Relaxed crystal structures

RbCaBi (Pnma), relaxed in r2SCAN:
{"group": "Pnma", "cell": {"a": 9.462, "b": 5.441, "c": 9.301}, "sites": [["Rb", "4c", 0.0073, 0.25, 0.1642], ["Ca", "4c", 0.1428, 0.25, 0.5761], ["Bi", "4c", 0.3016, 0.25, 0.89]]}

NaCaBi (Pnma), relaxed in r2SCAN:
{"group": "Pnma", "cell": {"a": 8.052, "b": 5.156, "c": 9.555}, "sites": [["Na", "4c", 0.017, 0.25, 0.176], ["Ca", "4c", 0.1598, 0.25, 0.5781], ["Bi", "4c", 0.2596, 0.25, 0.8972]]}

NaCaBi (Pnma), relaxed in r2SCAN:
{"group": "Pnma", "cell": {"a": 8.05, "b": 4.76, "c": 9.59}, "sites": [["Ca", "4c", 0.0436, 0.25, 0.1763], ["Na", "4c", 0.1343, 0.25, 0.5575], ["Bi", "4c", 0.2396, 0.25, 0.8715]]}

NaCaAs (Pnma), relaxed in r2SCAN:
{"group": "Pnma", "cell": {"a": 7.581, "b": 4.806, "c": 8.709}, "sites": [["Na", "4c", 0.0131, 0.25, 0.1689], ["Ca", "4c", 0.1579, 0.25, 0.5842], ["As", "4c", 0.2675, 0.25, 0.9038]]}

NaCaBi (P63/mmc), relaxed in r2SCAN:
{"group": "P6_3/mmc", "cell": {"a": 5.521, "c": 6.793}, "sites": [["Na", "2a", 0, 0, 0], ["Ca", "2c", "1/3", "2/3", 0.25], ["Bi", "2d", "1/3", "2/3", 0.75]]}
